Relaxed structures: amorphous SiO2/HfO2 with an oxide layer of 75% Cs and 25% P

Each slab has the added oxide between SiO2 below and HfO2 above. Learned potentials melted, quenched and relaxed it. DFT then relaxed only its middle, for up to 12 steps.

A slab (Cs6Hf24O104P2Si24), relaxed in r2SCAN:
160
Lattice="10.5 0 0 0 10.5 0 0 0 31" pbc="T T F"
O 2.996 5.014 5.298
O 5.246 6.572 5.638
O 5.366 3.873 5.699
Si 4.455 5.193 6
O 7.318 8.254 6.233
O 0.257 4.085 6.262
O 7.016 1.911 6.437
Si 1.819 4.564 6.365
O 10.146 8.079 6.587
Si 5.887 7.631 6.723
O 3.101 0.407 6.819
O 2.465 3.141 6.886
Si 5.922 2.995 6.958
O 1.563 6.036 7.029
O 4.772 8.794 6.976
Si 8.675 8.676 7.071
O 8.685 10.321 7.12
O 2.119 8.527 7.405
Si 8.118 1.306 7.471
Si 0.922 7.451 7.468
Si 3.167 1.871 7.567
O 9.255 2.443 7.582
Si 3.418 9.474 7.552
O 4.739 2.2 7.715
Si 10.026 3.853 7.715
O 4.248 5.209 7.658
O 6.521 4.073 8.049
O 9.201 5.213 8.116
O 6.17 6.789 8.096
O 8.483 7.932 8.496
Si 5.619 5.339 8.569
O 7.323 1.287 8.886
O 0.644 3.569 8.869
O 2.486 1.594 9.022
Si 9.276 6.598 9.015
O 0.328 7.123 8.961
O 3.622 9.763 9.154
Si 2.889 0.409 10.056
O 9.159 2.673 10.191
O 5.57 5.346 10.159
Si 7.974 1.609 10.338
Si 0.154 3.25 10.433
O 8.73 6.338 10.478
Cs 5.884 8.862 10.616
O 8.51 0.165 10.846
O 1.571 10.286 10.807
O 3.933 0.846 11.193
O 0.9 2.14 11.347
O 6.911 2.16 11.396
O 0.18 4.565 11.36
Si 5.522 5.589 11.823
Si 8.407 6.851 11.987
Si 1.066 0.713 12.087
Cs 1.769 7.354 12.1
O 8.749 8.434 12.093
O 6.839 6.566 12.182
O 4.155 6.135 12.278
Si 8.755 10.024 12.316
O 8.563 3.831 12.61
O 5.909 4.195 12.578
Si 3.792 0.198 12.744
Si 7.125 3.165 12.675
O 10.225 0.08 12.766
O 3.91 9.153 12.778
Si 9.98 4.603 12.902
O 9.432 6.172 13.019
O 2.271 0.774 13.17
O 7.519 10.36 13.295
O 4.981 0.962 13.552
O 7.092 2.317 14.046
O 0.373 4.165 14.085
Si 6.483 0.818 14.151
Cs 3.331 3.671 14.458
O 6.445 0.289 15.652
Cs 4.164 8.121 16.016
O 5.818 2.631 16.773
O 4.144 0.548 16.949
Cs 9.204 6.236 16.854
Si 5.711 1.033 16.955
O 4.042 4.721 17.046
Cs 9.265 2.186 17.142
O 6.528 7.726 17.61
O 1.65 6.999 17.747
O 6.566 0.662 18.247
O 1.057 4.205 18.208
Hf 2.607 5.339 18.221
Hf 5.338 3.796 18.391
O 6.561 5.377 18.417
O 1.961 9.422 18.47
Hf 3.007 0.532 18.605
P 6.358 6.889 18.837
O 0.912 1.425 19.069
O 4.087 2.167 19.316
O 4.921 7.014 19.458
Hf 1.127 7.863 19.496
O 3.965 4.615 19.68
O 4.397 10.106 19.715
O 9.26 3.393 19.784
O 10.067 6.445 19.805
O 7.4 7.141 19.928
O 6.432 2.95 20.023
O 10.367 9.82 20.031
Hf 0.413 4.431 20.147
Hf 6.083 0.882 20.196
O 2.055 6.039 20.155
P 0.634 0.657 20.352
O 7.115 9.674 20.48
O 2.047 0.445 20.919
O 2.398 8.226 21.046
O 1.832 3.371 21.063
Hf 3.851 6.498 21.147
Hf 3.715 3.112 21.212
Hf 8.07 3.297 21.364
Hf 8.66 6.456 21.369
Hf 8.688 10.053 21.44
O 10.227 1.213 21.486
Hf 3.619 9.732 21.511
O 7.583 1.322 21.62
O 7.295 5.039 21.658
O 4.643 1.217 21.826
O 9.889 4.8 21.906
O 4.8 8.182 21.944
O 9.527 8.253 21.935
O 4.518 4.799 21.995
O 8.728 3.008 23.544
O 3.49 6.519 23.548
O 8.741 6.519 23.538
O 8.727 10.03 23.542
O 3.478 3.009 23.551
O 3.476 10.03 23.553
O 0.758 3.014 23.749
O 6.006 3.014 23.748
O 0.768 6.517 23.739
O 6.016 6.518 23.736
O 0.757 10.021 23.749
O 6.005 10.021 23.748
Hf 4.889 1.268 24.039
Hf 10.141 1.267 24.032
Hf 4.902 4.767 24.03
Hf 10.154 4.765 24.025
Hf 4.901 8.268 24.032
Hf 10.154 8.268 24.024
Hf 2.233 3.014 25.139
Hf 7.484 3.014 25.132
Hf 2.239 6.516 25.132
Hf 7.491 6.517 25.124
Hf 2.231 10.018 25.14
Hf 7.484 10.019 25.131
O 3.527 1.27 25.52
O 8.778 1.268 25.511
O 3.535 4.766 25.503
O 8.786 4.766 25.494
O 3.535 8.27 25.504
O 8.786 8.27 25.493
O 1.083 1.267 25.562
O 6.336 1.268 25.561
O 1.094 4.77 25.556
O 6.346 4.772 25.552
O 1.093 8.264 25.555
O 6.347 8.265 25.554

A slab (Cs6Hf24O104P2Si24), relaxed in r2SCAN:
160
Lattice="10.5 0 0 0 10.5 0 0 0 31" pbc="T T F"
O 10.183 8.895 5.432
O 0.717 1.18 5.655
O 9.416 6.224 5.703
O 10.373 3.712 5.781
O 7.665 4.291 6.053
Si 0.645 10.102 6.127
O 4.187 0.811 6.15
O 5.076 3.48 6.195
Si 9.2 7.764 6.198
O 2.51 2.918 6.332
O 7.568 8.087 6.252
O 2.205 9.547 6.283
Si 9.216 4.729 6.357
Si 0.905 2.618 6.458
O 4.89 8.663 6.605
Si 3.995 2.358 6.724
Si 6.223 4.49 6.801
O 5.842 6.102 6.762
Si 3.746 9.859 6.824
Si 6.169 7.696 7.061
O 10.27 10.38 7.46
O 9.73 7.758 7.733
O 9.373 4.705 7.987
O 0.59 2.769 8.078
O 4.166 2.169 8.344
O 6.368 3.982 8.329
O 3.679 10.112 8.444
Si 9.988 9.17 8.474
O 6.127 0.39 8.626
O 6.428 7.874 8.684
Si 10.389 3.931 9
Si 4.596 0.791 9.106
O 0.977 9.071 9.095
O 3.333 7.626 9.159
O 8.571 9.499 9.151
Si 7.411 0.077 9.567
O 5.033 5.855 9.604
Si 4.951 7.452 9.581
Si 6.061 4.636 9.758
O 0.835 4.956 9.808
O 7.829 1.603 9.998
Si 2.071 8.269 10.024
O 9.922 2.939 10.221
O 7.429 5.106 10.457
O 4.585 0.923 10.709
O 5.308 3.604 10.753
O 1.022 7.258 10.8
O 5.055 8.135 11.023
O 7.026 9.847 10.963
Si 8.798 2.265 11.137
Si 0.57 5.758 11.212
O 2.748 9.117 11.217
O 9.585 5.549 11.788
Si 7.934 5.071 12.013
O 8.981 0.878 12.115
O 8.441 3.399 12.216
Si 4.841 0.989 12.317
Si 5.104 3.904 12.334
Si 4.073 8.622 12.277
Si 7.622 10.454 12.313
O 1.532 5.385 12.48
O 4.042 5.045 12.699
O 7.617 6.622 12.658
O 6.417 0.905 12.841
O 4.484 2.473 12.904
O 6.497 4.476 12.928
O 4.085 10.205 12.945
O 3.101 7.506 13.058
Cs 0.458 8.949 13.346
O 7.904 9.21 13.323
Si 2.832 5.908 13.358
O 5.434 8.212 13.411
Si 6.972 7.809 13.485
Cs 10.457 3.989 14.607
O 2.663 5.691 14.92
O 9.643 6.814 15.083
O 7.152 7.472 15.119
Cs 7.041 0.483 15.819
Cs 5.466 4.665 15.758
P 8.483 7.153 15.947
Cs 3.947 8.287 16.142
O 3.882 2.42 16.748
O 8.725 8.437 16.775
O 8.043 6.023 16.901
O 2.405 0.515 17.626
O 9.09 3.683 17.561
P 3.728 1.324 17.725
O 4.919 0.319 17.761
O 9.277 0.442 17.809
Cs 1.848 5.205 17.801
Hf 9.071 9.186 18.645
Hf 9.059 2.162 18.737
Hf 8.565 5.377 18.814
O 9.89 6.984 19.073
O 7.11 9.42 19.138
O 3.677 1.737 19.276
O 0.49 1.981 19.347
O 4.17 7.062 19.288
O 7.152 1.631 19.408
O 6.933 4.236 19.376
O 3.983 4.292 19.352
O 7.131 6.737 19.462
Hf 1.812 0.376 19.627
O 0.593 9.329 19.557
Hf 5.604 0.198 19.789
Hf 5.415 5.52 19.908
O 3.463 9.807 20.049
O 9.321 3.992 20.185
O 8.975 9.094 20.769
Hf 3.679 3.127 20.936
Hf 0.019 7.722 20.916
Hf 3.797 8.05 20.938
Hf 7.105 2.92 21.005
Hf 7.23 8.075 20.977
Hf 0.325 2.993 21.131
O 1.927 4.102 21.122
O 5.603 9.281 21.203
O 1.925 1.451 21.42
O 5.463 1.584 21.358
O 5.421 4.132 21.45
O 1.948 7.214 21.364
O 8.924 1.855 21.469
O 8.902 6.679 21.55
O 5.437 6.788 21.526
O 0.194 2.75 23.133
O 3.688 2.748 23.131
O 7.188 2.745 23.131
O 0.199 7.999 23.13
O 3.687 7.997 23.129
O 7.191 7.994 23.127
O 0.19 0.22 23.329
O 3.689 0.22 23.331
O 7.188 0.217 23.325
O 0.188 5.47 23.324
O 3.685 5.47 23.328
O 7.187 5.467 23.324
Hf 1.939 1.335 23.617
Hf 5.438 1.333 23.616
Hf 8.938 1.332 23.616
Hf 1.937 6.587 23.613
Hf 5.436 6.582 23.61
Hf 8.937 6.582 23.612
Hf 0.188 3.999 24.716
Hf 3.684 3.997 24.716
Hf 7.185 3.996 24.716
Hf 0.191 9.248 24.718
Hf 3.689 9.246 24.716
Hf 7.188 9.243 24.714
O 1.938 2.705 25.089
O 5.436 2.7 25.089
O 8.934 2.701 25.087
O 1.934 5.147 25.143
O 5.436 5.142 25.137
O 8.936 5.143 25.139
O 5.439 7.949 25.083
O 1.938 7.953 25.09
O 8.939 7.95 25.083
O 1.94 10.396 25.146
O 5.44 10.39 25.141
O 8.937 10.392 25.142

A slab (Cs6Hf24O104P2Si24), relaxed in r2SCAN:
160
Lattice="10.5 0 0 0 10.5 0 0 0 31" pbc="T T F"
O 1.71 0.561 5.465
O 2.025 3.406 5.593
O 9.518 6.581 5.845
O 8.828 3.955 5.904
O 2.77 6.049 5.855
O 10.242 9.147 5.939
O 4.935 7.755 5.968
O 2.35 8.626 5.973
Si 1.447 2 6.186
O 10.325 1.927 6.309
Si 1.227 9.735 6.308
O 7.623 1.511 6.414
Si 3.375 7.465 6.423
O 7.717 8.217 6.519
Si 2.111 4.739 6.569
Si 9.323 7.994 6.627
Si 8.882 2.516 6.681
Si 9.522 5.212 6.687
Si 6.15 8.318 6.939
O 5.924 9.937 7.032
O 0.576 4.932 7.067
Si 6.875 0.625 7.58
O 2.175 1.933 7.643
O 3.033 4.495 7.864
O 1.116 10.161 7.898
O 3.365 7.484 8.049
O 8.635 5.38 8.055
O 9.944 7.774 8.133
O 8.842 2.826 8.278
O 5.944 7.46 8.319
O 8.086 10.448 8.425
O 5.98 1.523 8.572
Si 1.67 0.915 8.796
Si 8.258 4.146 9.03
Si 4.543 7.228 9.138
O 6.67 3.954 9.253
Si 3.394 4.394 9.425
O 2.83 0.275 9.694
Si 5.835 2.644 9.726
Si 10.183 7.983 9.722
O 0.763 1.822 9.811
O 4.308 3.109 9.761
O 4.269 5.739 9.756
Si 8.287 10.275 10.007
O 1.213 7.818 10.211
O 9.639 9.444 10.182
O 2.105 4.082 10.367
O 4.643 8.243 10.384
O 8.94 4.254 10.468
O 6.859 9.664 10.499
O 9.262 6.991 10.639
O 8.559 1.172 10.772
Si 1.386 2.757 11.014
O 6.268 2.198 11.23
Si 2.924 0.263 11.319
Si 5.477 9.307 11.28
O 4.512 0.077 11.571
O 2.392 1.742 11.826
Si 1.741 7.937 11.803
Si 7.609 1.636 12.002
O 0.289 3.362 12.048
Si 9.31 4.043 12.017
O 2.061 9.571 11.97
O 2.871 6.988 12.281
Si 9.389 7.093 12.27
O 8.28 2.964 12.703
Cs 5.249 5.756 12.736
O 0.358 7.623 12.669
O 5.893 8.721 12.719
O 9.193 5.503 12.757
O 8.337 8.142 12.883
O 7.435 0.362 12.973
Si 7.256 9.255 13.527
Cs 1.616 5.71 14.96
O 7.189 9.185 15.074
Cs 1.393 0.434 15.608
O 0.779 3.098 16.421
O 1.406 8.107 16.448
Cs 8.344 2.179 16.842
Cs 9.065 7.792 16.89
Cs 5.33 8.043 17.033
O 9.935 0.009 17.596
P 0.951 3.908 17.675
O 10.432 5.097 17.675
O 2.418 4.381 17.817
P 1.987 8.253 17.835
O 2.826 9.576 17.885
O 2.896 7.072 18.189
O 0.556 3.217 19.023
O 0.911 8.408 18.962
O 4.941 4.004 19.425
O 8.113 9.127 19.424
O 4.861 1.204 19.54
O 8.193 1.156 19.541
O 8.174 3.867 19.454
Hf 3.256 5.319 19.532
O 8.268 6.392 19.521
O 5.067 6.482 19.479
O 4.974 9.211 19.546
Hf 9.908 10.374 19.476
O 1.361 0.762 19.671
Hf 9.894 5.075 19.809
Hf 3.229 10.433 19.79
O 1.274 5.875 19.912
Hf 6.587 5.098 20.005
Hf 6.581 10.368 20.055
O 2.855 3.631 20.76
Hf 1.216 2.361 20.981
Hf 4.723 2.625 20.991
Hf 1.228 7.593 21.005
Hf 4.832 7.785 21.038
Hf 8.331 7.816 21.032
O 2.91 8.87 20.988
O 10.117 8.871 21.041
Hf 8.303 2.521 21.059
O 10.062 3.679 21.266
O 9.976 1.166 21.431
O 6.517 3.686 21.41
O 3.221 6.395 21.406
O 3.103 1.201 21.493
O 6.541 1.202 21.547
O 6.567 6.429 21.535
O 9.933 6.4 21.496
O 6.587 8.948 21.467
O 1.289 7.572 23.149
O 1.284 2.326 23.153
O 4.79 2.322 23.159
O 8.291 2.329 23.164
O 4.799 7.57 23.154
O 8.306 7.577 23.158
O 1.292 10.298 23.343
O 4.798 10.295 23.346
O 1.294 5.044 23.351
O 4.796 5.043 23.355
O 8.295 5.05 23.361
O 8.296 10.299 23.354
Hf 3.043 0.91 23.632
Hf 6.546 0.913 23.645
Hf 10.043 0.917 23.638
Hf 3.045 6.157 23.636
Hf 6.546 6.161 23.643
Hf 10.048 6.165 23.64
Hf 1.291 3.573 24.743
Hf 4.791 3.572 24.747
Hf 1.295 8.826 24.733
Hf 4.797 8.824 24.737
Hf 8.301 8.827 24.743
Hf 8.293 3.579 24.751
O 3.036 2.276 25.108
O 6.538 2.279 25.12
O 10.044 2.284 25.116
O 3.045 7.529 25.102
O 6.551 7.53 25.113
O 10.055 7.533 25.115
O 3.042 4.72 25.17
O 6.54 4.723 25.175
O 10.045 4.727 25.172
O 3.046 9.97 25.157
O 6.546 9.97 25.167
O 10.048 9.977 25.165

A slab (Cs6Hf24O104P2Si24), relaxed in r2SCAN:
160
Lattice="10.5 0 0 0 10.5 0 0 0 31" pbc="T T F"
O 8.546 9.016 5.398
O 9.991 1.163 5.595
O 8.214 6.169 5.628
O 1.482 3.083 6.024
O 9.409 3.753 6.041
Si 9.007 10.452 6.15
O 6.736 4.058 6.224
Si 7.879 7.685 6.162
O 2.165 5.665 6.307
O 6.249 7.796 6.317
O 7.59 0.715 6.367
Si 10.462 2.546 6.384
Si 8.198 4.75 6.471
O 4.088 3.887 6.644
O 3.49 7.952 6.611
Si 2.477 4.132 6.792
O 5.176 10.099 6.833
Si 4.969 8.501 7.055
Si 2.273 7.023 7.205
Si 5.566 3.624 7.272
O 0.841 7.789 7.254
Si 6.334 0.602 7.385
O 9.816 9.944 7.475
O 5.664 2.043 7.585
O 8.616 7.689 7.599
O 10.492 2.224 7.967
Si 10.016 8.405 7.976
O 8.33 4.993 8.088
O 2.137 4.033 8.376
O 4.992 8.235 8.644
O 5.89 4.426 8.671
O 2.608 6.528 8.73
O 6.987 0.029 8.75
Si 0.133 1.618 9.434
Si 7.31 4.896 9.352
O 1.104 0.323 9.485
Si 2.512 5.124 9.518
O 10.137 8.184 9.553
O 9.148 1.181 9.843
Si 7.787 0.392 10.087
Si 4.304 8.654 10.107
O 2.66 8.842 10.056
O 7.824 3.628 10.234
O 3.863 4.705 10.242
O 7.399 6.163 10.348
O 0.691 2.608 10.57
O 1.331 5.117 10.671
Si 1.706 9.97 10.721
O 4.801 10.083 10.74
O 4.168 2.247 10.912
O 8.238 9.547 10.882
O 6.859 1.285 11.044
Si 9.59 8.658 10.981
O 4.607 7.44 11.114
Si 7.158 2.819 11.467
Si 1.215 3.743 11.575
Si 4.202 3.84 11.601
O 0.426 9.361 11.61
Si 4.15 0.825 11.693
O 2.532 0.345 11.782
Si 7.844 6.397 11.904
O 9.11 7.452 11.939
O 5.865 3.623 11.966
O 2.639 3.536 12.317
O 4.332 5.284 12.649
Si 4.892 6.815 12.613
O 8.256 2.628 12.658
O 8.442 5.157 12.699
O 6.567 6.921 12.723
O 0.175 3.859 12.806
O 4.661 0.937 13.191
Si 9.127 3.833 13.361
Cs 1.538 6.82 13.395
Cs 6.82 9.794 13.739
O 4.299 7.675 13.801
Cs 2.072 1.643 14.571
Cs 5.984 3.474 14.933
O 9.052 3.738 14.913
Cs 4.65 7.646 16.654
O 4.155 4.553 16.929
O 9.377 8.22 16.923
Cs 9.938 5.189 17.004
O 2.045 3.375 17.791
O 7.311 9.465 17.814
P 3.028 4.57 17.888
O 2.32 5.962 17.932
O 7.447 6.876 17.882
P 8.24 8.224 17.862
O 3.434 4.401 19.439
O 8.63 8.28 19.445
O 0.676 1.087 19.591
O 5.93 1.28 19.581
O 6.016 4.634 19.627
O 0.737 8.243 19.62
O 3.155 1.103 19.659
O 8.405 1.255 19.669
O 8.512 4.613 19.688
O 3.236 8.267 19.671
O 0.873 4.717 19.813
O 6.084 8.159 19.795
Hf 1.824 2.802 19.891
Hf 7.107 6.333 19.937
Hf 1.849 6.573 19.935
Hf 7.065 10.06 19.872
Hf 7.154 2.93 20.081
Hf 1.888 9.939 20.082
Hf 4.518 1.208 21.138
Hf 9.767 1.156 21.145
Hf 4.574 4.645 21.17
Hf 9.862 4.69 21.181
Hf 4.597 8.182 21.165
Hf 9.8 8.213 21.171
O 0.374 2.868 21.365
O 5.641 6.362 21.424
O 0.393 6.513 21.43
O 5.621 9.998 21.357
O 5.682 2.932 21.494
O 3.125 6.339 21.512
O 8.372 6.517 21.546
O 0.421 9.927 21.499
O 8.352 9.887 21.536
O 3.106 2.958 21.557
O 8.38 2.922 21.667
O 3.124 9.941 21.662
O 4.264 1.175 23.278
O 9.517 1.177 23.287
O 4.263 4.679 23.28
O 9.513 4.68 23.287
O 4.265 8.178 23.278
O 9.516 8.176 23.286
O 1.737 1.182 23.478
O 6.989 1.184 23.478
O 1.735 4.682 23.475
O 6.988 4.683 23.478
O 1.738 8.181 23.477
O 6.989 8.183 23.48
Hf 2.851 2.933 23.763
Hf 8.103 2.933 23.77
Hf 2.852 6.432 23.763
Hf 8.104 6.433 23.772
Hf 2.853 9.932 23.763
Hf 8.104 9.933 23.771
Hf 0.268 1.181 24.87
Hf 5.516 1.181 24.863
Hf 0.268 4.681 24.869
Hf 5.516 4.681 24.864
Hf 0.268 8.181 24.869
Hf 5.516 8.182 24.865
O 4.221 2.93 25.234
O 9.473 2.933 25.243
O 4.223 6.433 25.235
O 9.474 6.433 25.245
O 4.223 9.929 25.236
O 9.475 9.929 25.244
O 1.414 2.933 25.291
O 6.662 2.932 25.291
O 1.416 6.431 25.29
O 6.663 6.431 25.292
O 1.415 9.933 25.29
O 6.663 9.934 25.291

A slab (Cs6Hf24O104P2Si24), relaxed in r2SCAN:
160
Lattice="10.5 0 0 0 10.5 0 0 0 31" pbc="T T F"
O 1.194 2.421 5.442
O 9.444 0.815 5.801
O 1.853 4.984 5.825
O 3.773 2.955 5.867
O 1.628 7.661 5.92
O 3.962 6.274 6.146
O 5.391 8.342 6.076
O 7.312 9.922 6.101
O 5.031 0.62 6.216
Si 2.246 3.444 6.16
O 1.341 10.381 6.221
Si 0.433 1.247 6.264
O 9.752 8.802 6.39
Si 2.404 6.354 6.515
O 6.418 5.698 6.647
Si 0.856 8.887 6.658
Si 5.823 9.786 6.689
Si 8.786 10.09 6.653
Si 4.861 2.137 6.774
O 6.269 3.005 6.786
Si 5.295 6.881 6.79
Si 6.443 4.4 7.639
O 0.125 1.775 7.767
O 2.088 3.343 7.759
O 2.34 6.485 8.144
O 4.353 1.982 8.325
O 1.108 8.76 8.256
O 5.719 9.681 8.318
O 8.699 10.322 8.269
O 5.27 7.155 8.391
O 5.158 4.375 8.635
Si 0.986 2.712 8.747
O 7.704 4.504 8.67
Si 1.553 7.498 9.157
Si 5.941 8.342 9.247
Si 4.527 3.129 9.44
O 0.121 3.906 9.394
O 7.544 8.342 9.542
Si 8.267 9.802 9.719
O 0.348 6.619 9.774
O 1.498 1.731 9.919
O 3.209 3.753 10.113
Si 7.761 4.43 10.347
O 2.474 8.085 10.329
O 7.237 0.371 10.355
Si 0.13 5.155 10.428
O 5.392 2.378 10.578
O 5.215 8.432 10.675
O 9.547 9.631 10.694
O 7.927 2.862 10.787
O 9.095 5.162 10.956
Si 6.791 1.741 11.082
O 6.434 5.032 11.061
O 2.73 0.055 11.457
Si 1.762 1.359 11.454
O 1.336 4.915 11.527
Si 2.762 4.089 11.629
Si 2.445 8.962 11.677
Si 10.223 9.894 12.126
O 0.368 0.901 12.184
O 2.369 2.622 12.281
Si 5.151 8.237 12.286
O 0.96 8.859 12.344
O 3.985 4.824 12.354
Si 5.644 5.178 12.538
O 6.648 1.431 12.643
O 3.563 8.404 12.684
O 5.639 6.803 12.766
O 5.981 9.403 13.003
O 9.155 9.736 13.299
Si 6.09 0.356 13.74
O 6.275 4.369 13.708
Cs 8.868 3.001 14.361
O 4.888 0.794 14.629
O 7.433 0.227 14.724
P 8.677 9.763 14.823
Cs 2.152 10.483 15.076
O 8.3 8.414 15.283
O 9.683 0.046 15.642
Cs 4.696 3.359 15.985
Cs 9.972 6.151 16.848
O 0.098 2.908 16.946
O 0.779 8.693 16.859
Cs 5.924 9.593 17.031
Hf 10.007 9.796 17.745
O 2.059 1.479 17.764
P 1.248 2.787 17.875
O 2.161 4.051 17.877
O 8.408 0.624 18.157
Cs 2.903 7.688 18.252
O 8.725 8.417 18.3
O 0.746 10.076 19.436
O 3.925 10.102 19.387
O 0.89 2.748 19.479
O 6.311 2.801 19.688
O 1.185 6.02 19.749
O 8.884 6.065 19.748
O 6.345 6.229 19.676
O 8.815 2.888 19.799
O 6.672 9.689 19.829
Hf 2.539 0.862 19.912
Hf 7.653 1.146 19.857
O 3.478 2.648 19.861
Hf 7.701 7.841 19.901
Hf 2.296 4.388 20.019
Hf 7.703 4.489 20.269
O 3.947 4.809 21.002
O 4.049 7.968 21.045
Hf 5.06 9.733 21.142
O 9.174 0.784 21.183
Hf 5.005 2.661 21.244
Hf 10.376 6.302 21.208
O 9.217 8.146 21.152
Hf 10.199 2.668 21.28
Hf 5.135 6.4 21.329
Hf 0.043 9.674 21.307
O 3.882 0.884 21.545
O 1.215 0.993 21.654
O 6.393 1.064 21.667
O 1.21 4.236 21.689
O 9.187 4.481 21.664
O 6.551 7.924 21.75
O 6.392 4.441 21.777
O 1.125 7.979 21.762
O 0.028 2.714 23.382
O 5.278 2.713 23.384
O 0.027 6.216 23.381
O 5.277 6.216 23.383
O 0.027 9.716 23.381
O 5.277 9.713 23.381
O 2.556 2.707 23.579
O 7.806 2.708 23.579
O 2.556 6.206 23.578
O 7.806 6.206 23.58
O 2.556 9.707 23.578
O 7.805 9.707 23.578
Hf 1.442 0.957 23.867
Hf 6.692 0.956 23.866
Hf 1.443 4.457 23.866
Hf 6.693 4.458 23.868
Hf 1.443 7.957 23.864
Hf 6.693 7.957 23.867
Hf 4.029 2.706 24.968
Hf 9.28 2.708 24.968
Hf 4.028 6.206 24.968
Hf 9.279 6.207 24.966
Hf 4.029 9.705 24.966
Hf 9.279 9.707 24.967
O 0.074 0.962 25.34
O 5.324 0.959 25.339
O 0.074 4.462 25.337
O 5.324 4.461 25.339
O 0.074 7.962 25.337
O 5.324 7.961 25.34
O 2.884 0.956 25.392
O 8.134 0.957 25.391
O 2.883 4.456 25.393
O 8.133 4.457 25.395
O 2.883 7.955 25.391
O 8.134 7.957 25.392

A slab (Cs6Hf24O104P2Si24), relaxed in r2SCAN:
160
Lattice="10.5 0 0 0 10.5 0 0 0 30" pbc="T T F"
O 4.05 3.231 5.022
O 6.595 4.036 5.095
O 1.349 4.02 5.275
O 7.47 6.649 5.285
O 6.12 1.372 5.432
O 5.039 7.69 5.44
O 3.249 5.728 5.505
Si 5.555 2.891 5.607
O 6.96 9.418 5.642
O 9.084 4.483 5.693
Si 2.902 4.169 5.755
Si 7.578 5.099 5.859
Si 6.583 7.89 5.921
O 8.576 0.774 6.113
Si 0.034 3.964 6.259
Si 3.808 7.034 6.269
Si 7.029 0.372 6.368
O 2.605 8.134 6.379
O 0.008 2.388 6.647
O 0.534 10.145 6.611
Si 9.966 0.881 6.923
O 5.448 2.96 7.213
O 2.979 3.756 7.346
Si 1.488 8.949 7.265
O 6.995 5.216 7.394
O 0.316 5.029 7.45
O 6.71 7.757 7.546
O 4.504 6.445 7.643
O 0.514 7.755 7.82
O 6.599 0.377 7.992
Si 6.077 6.374 8.113
Si 4.164 3.02 8.17
O 2.411 9.719 8.35
O 9.461 0.794 8.453
Si 0.559 6.25 8.461
O 3.743 1.508 8.578
O 1.989 5.886 9.149
Si 2.924 0.385 9.271
Si 5.852 0.169 9.539
O 1.501 1.14 9.607
O 4.54 3.602 9.628
O 9.988 6.374 9.705
O 6.259 6.496 9.673
Si 10.454 0.644 9.782
O 4.261 10.273 10.003
O 6.461 9.269 10.149
O 0.194 9.594 10.229
O 6.19 1.633 10.259
Si 2.351 6.131 10.716
Si 6.6 7.734 10.676
O 2.193 7.765 10.837
Si 5.338 2.921 10.892
O 9.835 1.491 11.038
O 8.17 7.732 11.007
O 3.833 5.753 11.13
Si 9.492 6.869 11.178
Si 1.078 8.797 11.349
O 5.959 4.265 11.6
O 1.304 5.304 11.635
O 1.792 2.013 11.994
O 5.87 7.123 11.995
O 4.447 2.172 12.063
O 10.46 7.887 12.055
Si 5.088 5.626 12.17
O 9.302 5.676 12.236
Si 0.179 2.077 12.304
O 1.915 9.79 12.331
O 10.174 3.469 12.829
Si 0.219 5.043 12.853
O 5.366 10.455 12.942
Si 1.947 0.754 13.03
P 4.814 1.27 13.344
O 0.372 0.971 13.565
O 4.765 5.477 13.69
O 3.264 0.956 13.944
Cs 7.611 8.953 13.916
O 0.712 5.491 14.253
O 5.511 2.096 14.36
Cs 7.395 4.475 14.536
Cs 2.853 7.528 14.646
Cs 3.532 3.811 15.964
O 8.287 7.2 16.173
Cs 8.994 1.252 16.288
O 1.453 1.534 17.049
O 6.353 5.825 17.04
Cs 0.244 5.325 17.125
P 7.152 7.159 17.133
O 6.228 8.386 17.135
O 1.877 9.042 17.272
Hf 2.91 0.284 17.369
O 4.609 1.565 17.495
O 9.687 3.14 18.547
O 9.874 0.109 18.702
O 7.168 3.494 18.724
O 7.541 7.11 18.712
O 10.246 7.362 18.841
O 4.283 9.849 18.754
O 1.963 3.503 18.905
O 6.971 0.146 18.969
Hf 5.858 1.928 19.018
Hf 0.641 9.065 19.001
Hf 0.695 1.983 19.073
Hf 6.166 5.25 19.08
O 2.006 0.291 19.156
O 4.714 3.965 19.257
O 4.875 6.883 19.277
Hf 5.936 8.827 19.279
Hf 8.685 3.512 20.298
Hf 8.599 0.156 20.403
Hf 3.145 3.515 20.424
Hf 8.945 7.127 20.397
Hf 3.441 0.04 20.545
O 4.504 1.718 20.462
O 9.634 5.277 20.52
Hf 3.412 7.236 20.581
O 2.035 8.69 20.633
O 9.819 1.816 20.695
O 9.849 9.003 20.724
O 7.078 5.368 20.824
O 7.317 8.78 20.811
O 7.253 1.892 20.857
O 2.528 5.438 20.862
O 1.995 1.868 20.971
O 4.644 8.868 20.974
O 3.193 0.104 22.567
O 8.441 0.104 22.56
O 3.19 3.6 22.567
O 8.44 3.601 22.562
O 3.188 7.098 22.561
O 8.437 7.1 22.555
O 5.908 7.1 22.75
O 0.663 0.103 22.761
O 5.91 0.099 22.757
O 0.66 3.601 22.761
O 5.909 3.598 22.76
O 0.657 7.101 22.75
Hf 7.026 1.85 23.044
Hf 1.774 5.353 23.045
Hf 7.024 5.35 23.039
Hf 1.774 8.85 23.043
Hf 7.024 8.849 23.037
Hf 1.777 1.853 23.051
Hf 9.687 0.1 24.148
Hf 4.437 7.098 24.145
Hf 9.685 7.1 24.142
Hf 4.438 0.097 24.152
Hf 4.438 3.599 24.152
Hf 9.685 3.601 24.15
O 3.14 1.853 24.531
O 8.388 1.853 24.522
O 3.138 5.353 24.522
O 8.387 5.356 24.518
O 3.14 8.849 24.517
O 8.389 8.851 24.512
O 5.582 1.847 24.571
O 0.331 1.851 24.575
O 0.329 5.353 24.569
O 5.582 5.351 24.567
O 0.332 8.848 24.567
O 5.583 8.846 24.567
